Relaxed crystal structures

BaCu2SnSe4 (Ama2), relaxed in PBE:
{"group": "Ama2", "cell": {"a": 11.212, "b": 11.402, "c": 6.841}, "sites": [["Ba", "4a", 0, 0, 0], ["Cu", "8c", 0.1294, 0.2215, 0.4021], ["Sn", "4b", 0.25, 0.3517, 0.9012], ["Se", "4b", 0.25, 0.0627, 0.2518], ["Se", "4b", 0.25, 0.388, 0.2755], ["Se", "8c", 0.0686, 0.2451, 0.7435]]}

KBaNbSe4 (P21/m), no spin, relaxed in PBE:
{"group": "P2_1/m", "cell": {"a": 7.342, "b": 7.275, "c": 9.44, "beta": 94.32}, "sites": [["K", "2e", 0.2438, 0.25, 0.4057], ["Ba", "2e", 0.7093, 0.25, 0.96], ["Nb", "2e", 0.2072, 0.25, 0.8038], ["Se", "2e", 0.1551, 0.25, 0.0536], ["Se", "2e", 0.922, 0.25, 0.6594], ["Se", "4f", 0.3939, 0.5095, 0.7531]]}

KBaVSe4 (P21/m), relaxed in PBE:
{"group": "P2_1/m", "cell": {"a": 7.024, "b": 7.029, "c": 9.405, "beta": 96.57}, "sites": [["K", "2e", 0.2189, 0.25, 0.402], ["Ba", "2e", 0.7068, 0.25, 0.9669], ["V", "2e", 0.201, 0.25, 0.7952], ["Se", "2e", 0.1788, 0.25, 0.0385], ["Se", "2e", 0.9059, 0.25, 0.6645], ["Se", "4f", 0.3741, 0.5068, 0.739]]}

CsBaVSe4 (P21/m), relaxed in PBE:
{"group": "P2_1/m", "cell": {"a": 7.206, "b": 7.198, "c": 10.497, "beta": 113.08}, "sites": [["Cs", "2e", 0.2178, 0.25, 0.4263], ["Ba", "2e", 0.6926, 0.25, 0.9617], ["V", "2e", 0.1211, 0.25, 0.81], ["Se", "2e", 0.1864, 0.25, 0.0422], ["Se", "2e", 0.7832, 0.25, 0.6777], ["Se", "4f", 0.2735, 0.5033, 0.7612]]}

CsBaSbSe4 (P21/m), relaxed in PBE:
{"group": "P2_1/m", "cell": {"a": 7.635, "b": 7.45, "c": 10.749, "beta": 116.12}, "sites": [["Cs", "2e", 0.1983, 0.25, 0.4374], ["Ba", "2e", 0.6862, 0.25, 0.9459], ["Sb", "2e", 0.1094, 0.25, 0.8168], ["Se", "2e", 0.1751, 0.25, 0.0669], ["Se", "2e", 0.7524, 0.25, 0.6584], ["Se", "4f", 0.2806, 0.5145, 0.7758]]}

Cs3SbSe4 (I-43m), no spin, relaxed in PBE:
{"group": "I-43m", "cell": {"a": 8.857}, "sites": [["Cs", "6b", 0, 0.5, 0.5], ["Sb", "2a", 0, 0, 0], ["Se", "8c", 0.1649, 0.1649, 0.1649]]}

Ba2GeSe4 (P21/m), relaxed in PBE:
{"group": "P2_1/m", "cell": {"a": 7.207, "b": 7.161, "c": 9.724, "beta": 116.22}, "sites": [["Ba", "2e", 0.2021, 0.25, 0.4306], ["Ba", "2e", 0.6721, 0.25, 0.9493], ["Ge", "2e", 0.0805, 0.25, 0.7942], ["Se", "2e", 0.1859, 0.25, 0.0636], ["Se", "2e", 0.7173, 0.25, 0.629], ["Se", "4f", 0.2361, 0.5085, 0.7332]]}

Li2BaGeSe4 (I-42m), no spin, relaxed in PBE:
{"group": "I-42m", "cell": {"a": 7.03, "c": 8.505}, "sites": [["Ba", "2a", 0, 0, 0], ["Ge", "2b", 0, 0, 0.5], ["Li", "4d", 0, 0.5, 0.25], ["Se", "8i", 0.1953, 0.1953, 0.3363]]}

RbBaVSe4 (P21/m), relaxed in PBE:
{"group": "P2_1/m", "cell": {"a": 7.19, "b": 7.117, "c": 10.232, "beta": 114.53}, "sites": [["Rb", "2e", 0.2178, 0.25, 0.4263], ["Ba", "2e", 0.6895, 0.25, 0.9596], ["V", "2e", 0.1102, 0.25, 0.8011], ["Se", "2e", 0.1876, 0.25, 0.0429], ["Se", "2e", 0.766, 0.25, 0.6642], ["Se", "4f", 0.2618, 0.5051, 0.7503]]}
